Relaxed surfaces of MgN3Zr2 (I4/mmm)

Miller indices refer to the conventional cell with roughly a = 3.2 Å, c = 13.6 Å. A slab's termination, or an adsorbate's site, needn't be the most stable one. Unless it was free, the lattice is the bulk crystal's, which may come from another functional.

A (001) slab (2 Mg, 6 N and 4 Zr atoms), relaxed in r2SCAN:
12
Lattice="3.2047 0 0 0 3.2047 0 0 0 26.2588" pbc="T T F"
N 0 0 7.506
Zr 1.602 1.602 7.684
N 1.602 1.602 9.716
Mg 0 0 9.771
N 0 0 11.967
Zr 1.602 1.602 11.956
Zr 0 0 14.303
N 1.602 1.602 14.291
N 0 0 16.543
Mg 1.602 1.602 16.487
Zr 0 0 18.575
N 1.602 1.602 18.752

A (110) slab (5 Mg, 15 N and 10 Zr atoms), relaxed in r2SCAN:
30
Lattice="4.5322 0 0 -2.2661 6.7673 0 0 0 24.0644" pbc="T T F"
N 2.266 0 7.467
N 0 2.294 7.519
N 2.266 4.473 7.519
Mg 0 0 7.578
Zr 2.266 2.171 7.59
Zr 0 4.597 7.59
N 2.266 2.227 9.725
N 0 4.541 9.725
N 0 0 9.78
Mg 2.266 0 9.791
Zr 0 2.147 9.789
Zr 2.266 4.62 9.789
Mg 0 0 12.032
N 2.266 0 12.032
Zr 2.266 2.155 12.032
N 0 2.252 12.032
N 2.266 4.516 12.032
Zr 0 4.613 12.032
N 0 0 14.284
Mg 2.266 0 14.274
Zr 0 2.147 14.275
N 2.266 2.227 14.34
N 0 4.541 14.34
Zr 2.266 4.62 14.275
Mg 0 0 16.486
Zr 2.266 2.171 16.475
N 0 2.294 16.545
N 2.266 4.473 16.545
Zr 0 4.597 16.475
N 2.266 0 16.598
